Relaxed structures from a DFT study of these cases:
- the reaction O-H* + MoO2Cl2 → O-MoO2Cl* + HCl at a full inhibitor layer of aniline (bound by aniline + OH* → C6H6N* + H2O; 2.3 per nm²), less one molecule per cell, on hydroxylated monoclinic ZrO2(-111), with 4.5 bridging OH per nm²
- MoO2Cl2 adsorbed on a full inhibitor layer of aniline (bound by aniline + OH* → C6H6N* + H2O; 2.3 per nm²), less one molecule per cell, on hydroxylated monoclinic ZrO2(-111), with 4.5 bridging OH per nm²
- the reaction O-H* + MoO2Cl2 → O-MoO2Cl* + HCl at a full inhibitor layer of aniline (bound by aniline + OH* → C6H6N* + H2O; 2.3 per nm²) on hydroxylated monoclinic ZrO2(-111), with 4.5 bridging OH per nm²
- the reaction [C6H5N]H* + MoO2Cl2 → [C6H5N]MoO2Cl* + HCl at a full inhibitor layer of aniline (bound by aniline + OH* → C6H6N* + H2O; 2.3 per nm²), less one molecule per cell, on hydroxylated monoclinic ZrO2(-111), with 4.5 bridging OH per nm²
- MoO2Cl2 adsorbed on a full inhibitor layer of aniline (bound by aniline + OH* → C6H6N* + H2O; 2.3 per nm²) on hydroxylated monoclinic ZrO2(-111), with 4.5 bridging OH per nm²

They can include metastable forms and reference structures, such as a clean host or a free molecule. Learned potentials proposed many of the starting structures, and made any amorphous part.

A slab (C18H27N3O75Zr36), relaxed in r2SCAN+rVV10 with the first 45 atoms held:
159
Lattice="11.9703 0 0 -4.9808 11.1149 0 0 0 27.5" pbc="T T F"
H 0.136 2.003 6.001
H 6.455 5.707 6.001
H 0.808 9.414 6
H 7.439 2.711 6.131
H 1.79 6.416 6.131
H -3.862 10.115 6.135
O -0.314 2.757 6.399
O 6.005 6.461 6.4
O 0.357 10.167 6.4
O 7.946 3.331 6.665
O 2.297 7.037 6.664
O -3.355 10.739 6.665
O 10.665 0.424 7.316
O 5.014 4.129 7.315
O -0.636 7.834 7.316
O 4.149 0.677 7.63
O 8.146 0.699 7.563
Zr 9.684 2.355 7.648
O -1.501 4.382 7.631
O 2.496 4.404 7.561
Zr 4.033 6.059 7.648
O -3.155 8.109 7.562
O 4.819 8.087 7.63
Zr -1.617 9.764 7.647
Zr 3.741 2.632 8.046
Zr -1.91 6.337 8.046
Zr 4.411 10.042 8.046
Zr 6.226 0.108 8.101
Zr 0.575 3.813 8.1
Zr 6.894 7.518 8.101
O 1.751 2.014 8.175
O 8.07 5.719 8.178
O 2.42 9.424 8.178
Zr 0.501 0.4 8.405
Zr 6.821 4.106 8.405
Zr 1.17 7.811 8.405
O 5.89 2.14 8.743
O 0.24 5.845 8.743
O 6.559 9.55 8.743
O -0.659 2.231 9.026
O 5.661 5.936 9.027
O 0.01 9.641 9.027
O 8.57 3.07 9.241
O 2.919 6.775 9.241
O -2.731 10.48 9.241
O 3.798 3.031 9.986
O -1.858 6.722 9.992
O 4.474 10.441 9.981
O 6.675 0.182 10.306
O 1.028 3.886 10.306
O 7.357 7.595 10.311
O 0.249 0.314 10.544
O 6.569 4.03 10.537
O 0.913 7.731 10.54
Zr 5.547 2.04 10.862
Zr -0.103 5.739 10.862
Zr 6.229 9.436 10.853
O 4.246 0.47 11.042
O -1.405 4.168 11.045
O 4.913 7.877 11.008
Zr -0.257 2.325 11.136
Zr 6.056 6.038 11.133
Zr 0.398 9.742 11.153
Zr 8.618 3.542 11.268
Zr 2.967 7.255 11.261
Zr -2.681 10.956 11.268
O 9.758 1.727 11.439
O 4.11 5.45 11.442
O -1.555 9.144 11.42
Zr 8.422 0.165 11.568
Zr 2.782 3.874 11.588
Zr -2.865 7.571 11.605
O 1.814 1.872 11.889
O 8.117 5.566 11.903
O 2.463 9.282 11.883
O 7.3 1.99 12.06
O 1.655 5.696 12.057
O -3.997 9.394 12.095
O 5.178 10.286 12.438
O 4.55 2.95 12.455
O -1.112 6.634 12.466
O -0.17 2.84 13.138
O 6.161 6.616 13.136
O 0.457 10.215 13.178
O -2.315 11.059 13.443
O 8.955 3.621 13.458
O 3.316 7.357 13.454
O 8.129 0.072 13.693
O 2.48 3.782 13.713
O -3.176 7.47 13.733
Zr 1.559 1.759 14.041
Zr 7.872 5.48 14.047
Zr 2.212 9.179 14.029
O 0.197 0.234 14.109
O 6.564 3.919 14.277
O 0.915 7.615 14.279
Zr 7.718 2.065 14.366
Zr 4.57 3.342 14.429
Zr 2.079 5.791 14.353
Zr -3.553 9.52 14.364
Zr 5.228 10.731 14.374
Zr -1.093 6.994 14.451
O 5.752 1.484 14.591
Zr -1.228 3.584 14.639
O 0.096 5.188 14.575
Zr 5.1 7.316 14.655
O 6.454 8.971 14.735
Zr -0.585 11.014 14.719
O 4.15 5.384 14.937
O -1.53 9.024 14.925
O 9.795 1.625 14.967
O 3.331 1.771 15.121
O -2.344 5.392 15.147
O 3.987 9.147 15.133
O 0.416 2.618 15.724
O 6.749 6.383 15.689
O 1.153 10.055 15.701
H 0.923 3.186 16.317
N -3.411 10.613 16.283
H 1.648 10.578 16.34
H 0.706 0.027 16.364
N 7.736 2.489 16.502
H 6.657 5.802 16.459
N 2.015 5.943 16.505
H 0.211 7.876 16.563
H 5.106 2.13 16.768
H 8.677 2.539 16.878
H 2.774 5.421 16.932
H -0.961 9.677 16.899
C 5.48 3.041 17.214
C 6.873 3.268 17.237
C -0.059 7.013 17.168
C 0.899 5.982 17.31
C -2.602 11.007 17.322
C -1.289 10.518 17.493
H -1.932 7.837 17.81
H 3.549 3.604 17.907
C 4.603 3.86 17.918
C -1.226 7.021 17.928
C 7.328 4.345 18.028
H 8.393 4.552 18.064
H 0.925 1.247 18.157
C 1.932 0.853 18.26
C 0.634 4.991 18.276
H 1.362 4.198 18.432
C -0.483 10.962 18.542
C 5.062 4.94 18.659
C 6.44 5.158 18.72
H 0.509 10.535 18.652
C -1.477 6.02 18.856
C -0.53 5.013 19.031
H 4.375 5.578 19.2
C 2.74 1.272 19.299
H 6.829 5.986 19.304
C 4.039 0.782 19.452
H -2.376 6.039 19.46
H -0.698 4.235 19.768
H 2.355 1.999 20.008
H 4.667 1.127 20.262

A slab (C18H27N3O75Zr36), relaxed in r2SCAN+rVV10 with the first 45 atoms held:
159
Lattice="11.9703 0 0 -4.9808 11.1149 0 0 0 27.5" pbc="T T F"
H 0.136 2.003 6.001
H 6.455 5.707 6.001
H 0.808 9.414 6
H 7.439 2.711 6.131
H 1.79 6.416 6.131
H -3.862 10.115 6.135
O -0.314 2.757 6.399
O 6.005 6.461 6.4
O 0.357 10.167 6.4
O 7.946 3.331 6.665
O 2.297 7.037 6.664
O -3.355 10.739 6.665
O 10.665 0.424 7.316
O 5.014 4.129 7.315
O -0.636 7.834 7.316
O 4.149 0.677 7.63
O 8.146 0.699 7.563
Zr 9.684 2.355 7.648
O -1.501 4.382 7.631
O 2.496 4.404 7.561
Zr 4.033 6.059 7.648
O -3.155 8.109 7.562
O 4.819 8.087 7.63
Zr -1.617 9.764 7.647
Zr 3.741 2.632 8.046
Zr -1.91 6.337 8.046
Zr 4.411 10.042 8.046
Zr 6.226 0.108 8.101
Zr 0.575 3.813 8.1
Zr 6.894 7.518 8.101
O 1.751 2.014 8.175
O 8.07 5.719 8.178
O 2.42 9.424 8.178
Zr 0.501 0.4 8.405
Zr 6.821 4.106 8.405
Zr 1.17 7.811 8.405
O 5.89 2.14 8.743
O 0.24 5.845 8.743
O 6.559 9.55 8.743
O -0.659 2.231 9.026
O 5.661 5.936 9.027
O 0.01 9.641 9.027
O 8.57 3.07 9.241
O 2.919 6.775 9.241
O -2.731 10.48 9.241
O 3.796 3.022 9.988
O -1.855 6.73 9.989
O 4.468 10.434 9.988
O 6.678 0.18 10.307
O 1.028 3.885 10.307
O 7.35 7.592 10.309
O 0.249 0.318 10.54
O 6.568 4.025 10.54
O 0.918 7.73 10.538
Zr 5.549 2.035 10.865
Zr -0.105 5.74 10.865
Zr 6.22 9.444 10.867
O -1.407 4.173 11.046
O 4.915 7.878 11.04
O 4.246 0.468 11.053
Zr -0.259 2.328 11.132
Zr 6.061 6.034 11.131
Zr 0.411 9.736 11.128
Zr 8.616 3.543 11.269
Zr 2.968 7.247 11.262
Zr -2.685 10.951 11.266
O 9.756 1.738 11.428
O 4.105 5.444 11.428
O -1.545 9.149 11.428
Zr 8.437 0.167 11.59
Zr 2.784 3.87 11.59
Zr -2.865 7.574 11.598
O 1.805 1.864 11.896
O 8.123 5.571 11.899
O 2.477 9.275 11.891
O 7.302 1.984 12.066
O 1.653 5.691 12.062
O -3.997 9.393 12.074
O 4.542 2.944 12.46
O -1.113 6.644 12.461
O 5.211 10.344 12.463
O -0.177 2.837 13.138
O 6.143 6.545 13.139
O 0.497 10.231 13.141
O 8.936 3.629 13.46
O 3.304 7.343 13.459
O -2.358 11.042 13.459
O 8.131 0.061 13.716
O 2.477 3.769 13.718
O -3.168 7.472 13.732
Zr 1.539 1.77 14.046
Zr 7.859 5.47 14.048
Zr 2.227 9.175 14.037
O 0.224 0.212 14.265
O 6.542 3.916 14.293
O 0.907 7.626 14.26
Zr 7.706 2.069 14.38
Zr 4.553 3.319 14.441
Zr 2.058 5.784 14.361
Zr -3.597 9.482 14.387
Zr 5.224 10.737 14.444
O 5.737 1.487 14.546
O 0.081 5.206 14.547
Zr -1.101 7.003 14.452
Zr -1.24 3.59 14.642
Zr 5.079 7.282 14.644
O 6.418 8.899 14.589
Zr -0.58 10.988 14.616
O 9.776 1.654 14.953
O 4.122 5.357 14.961
O -1.525 9.069 14.976
O -2.351 5.4 15.147
O 3.305 1.704 15.155
O 3.979 9.122 15.159
O 0.426 2.69 15.689
O 6.736 6.38 15.699
O 1.113 10.112 15.694
H 0.115 7.964 16.439
H 0.351 2.146 16.486
N 7.734 2.547 16.509
H 6.635 5.788 16.459
N 1.985 6.07 16.509
N -3.543 10.045 16.503
H 1.18 9.709 16.563
H 5.153 2.026 16.713
H 5.813 9.65 16.696
H 8.669 2.624 16.899
H 2.699 5.489 16.939
H -2.604 10.11 16.88
C -0.12 7.134 17.098
C 5.448 2.945 17.202
C 6.826 3.259 17.25
C 6.156 10.553 17.188
C 0.856 6.128 17.291
C -4.42 10.783 17.256
H -2.022 7.953 17.657
H 9.169 0.025 17.795
H 3.459 3.394 17.834
C -1.297 7.166 17.844
C 10.23 0.237 17.878
C 4.502 3.694 17.894
C 0.988 0.704 18.118
C 7.196 4.348 18.07
H 8.246 4.619 18.133
H 2.053 0.894 18.218
C 0.588 5.177 18.297
H 1.312 4.387 18.469
C 10.67 1.286 18.676
C 4.882 4.789 18.66
C 0.075 1.486 18.811
C 6.242 5.089 18.755
C -1.544 6.208 18.815
C -0.581 5.222 19.037
H 9.966 1.908 19.215
H 4.147 5.38 19.193
H 6.564 5.929 19.361
H -2.452 6.237 19.403
H 0.443 2.272 19.46
H -0.751 4.472 19.803

A slab (C18H27N3O75Zr36), relaxed in r2SCAN+rVV10 with the first 45 atoms held:
159
Lattice="11.9703 0 0 -4.9808 11.1149 0 0 0 27.5" pbc="T T F"
H 0.136 2.003 6.001
H 6.455 5.707 6.001
H 0.808 9.414 6
H 7.439 2.711 6.131
H 1.79 6.416 6.131
H -3.862 10.115 6.135
O -0.314 2.757 6.399
O 6.005 6.461 6.4
O 0.357 10.167 6.4
O 7.946 3.331 6.665
O 2.297 7.037 6.664
O -3.355 10.739 6.665
O 10.665 0.424 7.316
O 5.014 4.129 7.315
O -0.636 7.834 7.316
O 4.149 0.677 7.63
O 8.146 0.699 7.563
Zr 9.684 2.355 7.648
O -1.501 4.382 7.631
O 2.496 4.404 7.561
Zr 4.033 6.059 7.648
O -3.155 8.109 7.562
O 4.819 8.087 7.63
Zr -1.617 9.764 7.647
Zr 3.741 2.632 8.046
Zr -1.91 6.337 8.046
Zr 4.411 10.042 8.046
Zr 6.226 0.108 8.101
Zr 0.575 3.813 8.1
Zr 6.894 7.518 8.101
O 1.751 2.014 8.175
O 8.07 5.719 8.178
O 2.42 9.424 8.178
Zr 0.501 0.4 8.405
Zr 6.821 4.106 8.405
Zr 1.17 7.811 8.405
O 5.89 2.14 8.743
O 0.24 5.845 8.743
O 6.559 9.55 8.743
O -0.659 2.231 9.026
O 5.661 5.936 9.027
O 0.01 9.641 9.027
O 8.57 3.07 9.241
O 2.919 6.775 9.241
O -2.731 10.48 9.241
O 3.796 3.016 9.99
O -1.853 6.727 9.99
O 4.464 10.431 9.99
O 6.681 0.18 10.311
O 1.029 3.883 10.308
O 7.348 7.592 10.309
O 0.249 0.32 10.538
O 6.568 4.022 10.541
O 0.92 7.729 10.54
Zr 5.552 2.033 10.865
Zr -0.102 5.74 10.867
Zr 6.214 9.448 10.871
O 4.25 0.466 11.056
Zr -0.26 2.325 11.129
O -1.404 4.175 11.052
Zr 6.062 6.035 11.135
O 4.915 7.878 11.052
Zr 0.413 9.736 11.131
Zr 8.617 3.543 11.263
Zr 2.969 7.244 11.265
Zr -2.681 10.949 11.262
O 9.75 1.742 11.416
O 4.102 5.439 11.421
O -1.545 9.146 11.42
Zr 8.443 0.165 11.599
Zr 2.786 3.866 11.589
Zr -2.864 7.575 11.592
O 1.809 1.86 11.896
O 8.126 5.573 11.889
O 2.476 9.273 11.9
O 7.302 1.982 12.077
O 1.652 5.687 12.065
O -3.995 9.396 12.063
O 4.544 2.938 12.465
O -1.104 6.65 12.469
O 5.213 10.37 12.462
O -0.19 2.804 13.138
O 6.131 6.514 13.144
O 0.473 10.204 13.152
O 8.935 3.637 13.451
O 3.305 7.329 13.463
O -2.351 11.035 13.462
O 8.126 0.06 13.736
O 2.472 3.762 13.719
O -3.171 7.47 13.721
Zr 1.541 1.757 14.038
Zr 7.857 5.471 14.036
Zr 2.217 9.163 14.041
O 0.239 0.212 14.298
O 6.547 3.905 14.296
O 0.913 7.615 14.303
Zr 7.711 2.073 14.369
Zr 4.555 3.315 14.445
Zr 2.073 5.771 14.361
Zr -3.596 9.478 14.361
Zr -1.096 7.005 14.46
O 6.39 8.893 14.485
Zr 5.216 10.718 14.468
O 5.747 1.471 14.59
Zr -1.244 3.594 14.629
O 0.082 5.197 14.556
Zr -0.578 10.976 14.645
Zr 5.086 7.297 14.659
O 9.773 1.673 14.956
O 4.134 5.338 14.959
O -1.532 9.057 14.987
O -2.35 5.404 15.148
O 3.967 9.115 15.142
O 3.3 1.706 15.151
O 0.418 2.672 15.716
O 6.752 6.369 15.686
O 1.092 10.057 15.733
H 0.923 3.301 16.247
H 1.636 10.595 16.32
H 6.627 5.773 16.44
N 7.714 2.528 16.521
N 1.984 5.884 16.515
N -3.784 9.663 16.514
H 11.541 0.654 16.645
H 0.326 7.958 16.603
H 5.135 1.97 16.751
H 8.652 2.693 16.872
H -3.212 8.916 16.899
H 2.719 5.337 16.956
C 6.15 10.86 17.074
C 5.428 2.885 17.245
C 0 7.103 17.189
C 6.974 9.714 17.163
C 6.798 3.229 17.267
C 0.862 5.99 17.309
H 9.265 0.668 17.594
C 4.887 10.884 17.675
H -1.75 8.102 17.891
C 6.471 8.621 17.901
H 3.452 3.261 17.951
C 4.483 3.599 17.974
C -1.154 7.199 17.962
H 7.086 7.731 17.985
C 7.16 4.325 18.083
H 8.206 4.617 18.133
C 0.505 5.002 18.248
H 1.16 4.145 18.389
C 4.398 9.785 18.363
C 5.212 8.658 18.479
C 4.854 4.692 18.747
C 6.206 5.029 18.806
H 3.412 9.8 18.81
C -1.508 6.198 18.856
C -0.66 5.101 18.996
H 4.853 7.79 19.022
H 4.118 5.245 19.317
H 6.525 5.858 19.429
H -2.402 6.285 19.461
H -0.902 4.317 19.705

A slab (C18ClH26MoN3O77Zr36), relaxed in r2SCAN+rVV10 with the first 45 atoms held:
162
Lattice="11.9703 0 0 -4.9808 11.1149 0 0 0 27.5" pbc="T T F"
H 0.136 2.003 6.001
H 6.455 5.707 6.001
H 0.808 9.414 6
H 7.439 2.711 6.131
H 1.79 6.416 6.131
H -3.862 10.115 6.135
O -0.314 2.757 6.399
O 6.005 6.461 6.4
O 0.357 10.167 6.4
O 7.946 3.331 6.665
O 2.297 7.037 6.664
O -3.355 10.739 6.665
O 10.665 0.424 7.316
O 5.014 4.129 7.315
O -0.636 7.834 7.316
O 4.149 0.677 7.63
O 8.146 0.699 7.563
Zr 9.684 2.355 7.648
O -1.501 4.382 7.631
O 2.496 4.404 7.561
Zr 4.033 6.059 7.648
O -3.155 8.109 7.562
O 4.819 8.087 7.63
Zr -1.617 9.764 7.647
Zr 3.741 2.632 8.046
Zr -1.91 6.337 8.046
Zr 4.411 10.042 8.046
Zr 6.226 0.108 8.101
Zr 0.575 3.813 8.1
Zr 6.894 7.518 8.101
O 1.751 2.014 8.175
O 8.07 5.719 8.178
O 2.42 9.424 8.178
Zr 0.501 0.4 8.405
Zr 6.821 4.106 8.405
Zr 1.17 7.811 8.405
O 5.89 2.14 8.743
O 0.24 5.845 8.743
O 6.559 9.55 8.743
O -0.659 2.231 9.026
O 5.661 5.936 9.027
O 0.01 9.641 9.027
O 8.57 3.07 9.241
O 2.919 6.775 9.241
O -2.731 10.48 9.241
O 3.794 3.002 9.99
O -1.869 6.723 9.991
O 4.473 10.423 9.999
O 6.681 0.18 10.317
O 1.025 3.875 10.3
O 7.349 7.602 10.318
O 0.248 0.312 10.543
O 6.574 4.025 10.538
O 0.913 7.73 10.538
Zr 5.548 2.032 10.861
Zr -0.109 5.744 10.864
Zr 6.215 9.448 10.895
O 4.251 0.471 11.082
Zr -0.252 2.32 11.126
O -1.402 4.175 11.063
Zr 6.061 6.041 11.127
O 4.915 7.876 11.051
Zr 0.403 9.742 11.135
Zr 8.622 3.553 11.258
Zr 2.968 7.226 11.259
Zr -2.689 10.944 11.269
O 9.746 1.736 11.409
O 4.107 5.434 11.398
O -1.558 9.152 11.399
Zr 8.467 0.152 11.6
Zr 2.783 3.866 11.587
Zr -2.869 7.583 11.615
O 1.816 1.854 11.897
O 8.11 5.581 11.901
O 2.474 9.261 11.881
O 1.648 5.674 12.045
O 7.301 1.979 12.075
O -4.003 9.397 12.108
O 4.58 2.997 12.456
O -1.108 6.68 12.452
O 5.223 10.339 12.517
O -0.204 2.748 13.125
O 6.133 6.546 13.152
O 0.462 10.161 13.175
O 8.896 3.641 13.426
O 3.284 7.271 13.427
O -2.356 11.029 13.466
O 8.118 0.046 13.722
O 2.48 3.756 13.701
O -3.189 7.464 13.761
Zr 2.194 9.118 13.971
Zr 1.519 1.75 14.055
Zr 7.852 5.471 14.056
Zr 7.685 2.04 14.276
O 0.223 0.202 14.391
Zr 4.548 3.293 14.441
O 0.061 5.173 14.417
Zr 2.055 5.736 14.381
O 0.944 7.589 14.397
O 5.692 1.464 14.461
O 6.583 3.879 14.472
Zr -1.098 6.967 14.454
Zr -3.58 9.493 14.455
Zr -1.247 3.582 14.614
Zr 5.198 10.731 14.565
Zr 5.071 7.264 14.666
Zr -0.625 10.98 14.661
O 6.431 8.932 14.799
O 9.742 1.722 14.909
O -1.416 8.985 14.869
O 4.123 5.353 15.004
O 3.943 9.043 15.022
O 3.297 1.739 15.125
O -2.361 5.362 15.143
O 0.439 2.728 15.674
O 6.728 6.355 15.715
O 1.278 10.241 15.806
H 0.964 3.412 16.122
H 6.536 5.683 16.385
N -2.963 10.213 16.416
N 7.522 1.738 16.547
N 1.777 5.522 16.503
H 0.237 7.686 16.605
H -2.098 9.766 16.702
O 4.278 10.925 16.725
H 8.482 1.936 16.823
H 4.9 1.447 17.008
H 2.534 5.092 17.026
H 6.454 10.532 17.042
C -0.178 6.831 17.132
Mo 2.595 10.586 17.103
C 6.68 2.625 17.231
C 5.304 2.392 17.338
C 0.624 5.674 17.261
C -3.47 10.959 17.484
H 8.251 4.012 17.744
H -1.968 7.865 17.724
C -4.846 11.089 17.68
C 7.185 3.807 17.796
C -1.38 6.958 17.827
Cl 2.869 8.38 17.829
C 4.456 3.322 17.933
H 3.399 3.084 18.007
C 0.174 4.681 18.15
H 3.439 0.333 18.313
H 0.766 3.781 18.295
C 2.364 0.455 18.415
C 6.338 4.723 18.408
C 4.963 4.503 18.46
O 7.042 0.064 18.588
C 11.594 0.717 18.732
C -1.823 5.947 18.667
C -1.026 4.817 18.833
H 6.756 5.626 18.839
H 10.518 0.779 18.856
H 4.309 5.231 18.926
H 9.217 6.051 19.211
C 1.854 1.19 19.476
H -1.342 4.023 19.502
C 0.479 1.338 19.635
H 2.537 1.643 20.186
H 0.085 1.905 20.469

A slab (C18Cl2H27MoN3O77Zr36), relaxed in r2SCAN+rVV10 with the first 45 atoms held:
164
Lattice="11.9703 0 0 -4.9808 11.1149 0 0 0 27.5" pbc="T T F"
H 0.136 2.003 6.001
H 6.455 5.707 6.001
H 0.808 9.414 6
H 7.439 2.711 6.131
H 1.79 6.416 6.131
H -3.862 10.115 6.135
O -0.314 2.757 6.399
O 6.005 6.461 6.4
O 0.357 10.167 6.4
O 7.946 3.331 6.665
O 2.297 7.037 6.664
O -3.355 10.739 6.665
O 10.665 0.424 7.316
O 5.014 4.129 7.315
O -0.636 7.834 7.316
O 4.149 0.677 7.63
O 8.146 0.699 7.563
Zr 9.684 2.355 7.648
O -1.501 4.382 7.631
O 2.496 4.404 7.561
Zr 4.033 6.059 7.648
O -3.155 8.109 7.562
O 4.819 8.087 7.63
Zr -1.617 9.764 7.647
Zr 3.741 2.632 8.046
Zr -1.91 6.337 8.046
Zr 4.411 10.042 8.046
Zr 6.226 0.108 8.101
Zr 0.575 3.813 8.1
Zr 6.894 7.518 8.101
O 1.751 2.014 8.175
O 8.07 5.719 8.178
O 2.42 9.424 8.178
Zr 0.501 0.4 8.405
Zr 6.821 4.106 8.405
Zr 1.17 7.811 8.405
O 5.89 2.14 8.743
O 0.24 5.845 8.743
O 6.559 9.55 8.743
O -0.659 2.231 9.026
O 5.661 5.936 9.027
O 0.01 9.641 9.027
O 8.57 3.07 9.241
O 2.919 6.775 9.241
O -2.731 10.48 9.241
O 3.807 3.034 9.983
O -1.854 6.732 9.985
O 4.473 10.446 9.986
O 6.687 0.194 10.318
O 1.022 3.886 10.307
O 7.353 7.593 10.306
O 0.243 0.32 10.546
O 6.573 4.022 10.541
O 0.915 7.736 10.54
Zr 5.548 2.036 10.854
Zr -0.1 5.746 10.86
Zr 6.218 9.441 10.868
O 4.24 0.473 11.01
O -1.403 4.169 11.042
O 4.907 7.87 10.996
Zr 6.055 6.036 11.126
Zr 0.402 9.752 11.144
Zr -0.262 2.332 11.163
Zr 8.633 3.549 11.267
Zr 2.966 7.253 11.261
Zr -2.686 10.96 11.257
O 4.112 5.441 11.44
O -1.546 9.151 11.426
O 9.753 1.731 11.452
Zr 8.45 0.147 11.594
Zr 2.779 3.876 11.575
Zr -2.865 7.582 11.584
O 1.806 1.88 11.871
O 8.126 5.569 11.885
O 2.465 9.284 11.888
O 1.649 5.691 12.048
O 7.301 1.996 12.095
O -3.994 9.397 12.074
O 4.539 2.912 12.454
O -1.125 6.627 12.455
O 5.172 10.258 12.463
O 6.163 6.621 13.119
O 0.483 10.3 13.15
O -0.207 2.816 13.192
O 3.317 7.327 13.437
O -2.326 11.053 13.431
O 8.992 3.642 13.491
O 8.175 0.104 13.734
O 2.49 3.793 13.692
O -3.179 7.487 13.71
Zr 1.561 1.742 14.015
Zr 7.879 5.505 14.016
Zr 2.206 9.178 14.022
O 0.172 0.214 14.097
O 6.532 3.95 14.177
O 0.905 7.625 14.182
Zr 7.656 2.12 14.275
Zr 4.544 3.347 14.413
Zr 2.085 5.797 14.354
Zr -1.101 7.037 14.431
Zr -3.563 9.523 14.352
Zr 5.251 10.669 14.474
O 0.098 5.237 14.597
Zr 5.086 7.294 14.643
O 5.783 1.525 14.688
O 6.444 8.939 14.703
Zr -0.582 11.009 14.707
Zr -1.167 3.681 14.757
O -1.526 9.051 14.895
O 4.155 5.363 14.955
O 3.348 1.748 15.096
O -2.354 5.459 15.142
O 3.97 9.091 15.11
O 9.617 1.705 15.183
O 0.566 2.633 15.609
O 6.754 6.379 15.662
O 1.093 9.995 15.653
N -3.465 10.517 16.293
H 1.622 10.457 16.328
H 8.574 3.66 16.44
H 0.12 7.921 16.366
H -4.399 10.895 16.435
N 7.861 2.933 16.466
H 6.649 5.828 16.451
N 2.071 6.11 16.479
H 0.755 2.593 16.55
O 10.404 0.032 16.747
H 5.346 2.01 16.862
H 2.856 5.631 16.911
H -0.921 9.812 16.871
O 7.755 0.367 17.07
C -0.024 7.164 17.134
Mo 9.205 1.248 17.164
C 5.562 2.949 17.349
C 6.863 3.466 17.307
C 1.045 6.275 17.384
C -2.699 10.937 17.352
Cl -1.377 3.432 17.457
C -1.336 10.594 17.493
H -1.901 7.963 17.795
C -1.1 7.264 18.013
H 3.565 3.188 18.061
C 4.564 3.611 18.059
C 7.152 4.612 18.072
H 8.168 4.997 18.084
H 0.671 0.909 18.295
C 1.726 0.652 18.355
C 1.005 5.556 18.595
C -0.584 11.047 18.576
H 0.453 10.736 18.66
C 4.844 4.775 18.764
H 1.812 4.866 18.82
C 6.151 5.256 18.786
C -1.134 6.517 19.181
H 4.065 5.292 19.312
C 2.483 1.082 19.43
H 6.393 6.147 19.354
Cl 9.297 1.369 19.453
C -0.055 5.685 19.474
C 3.83 0.736 19.551
H -1.968 6.6 19.867
H 2.013 1.697 20.19
H 4.416 1.083 20.392
H -0.056 5.105 20.39
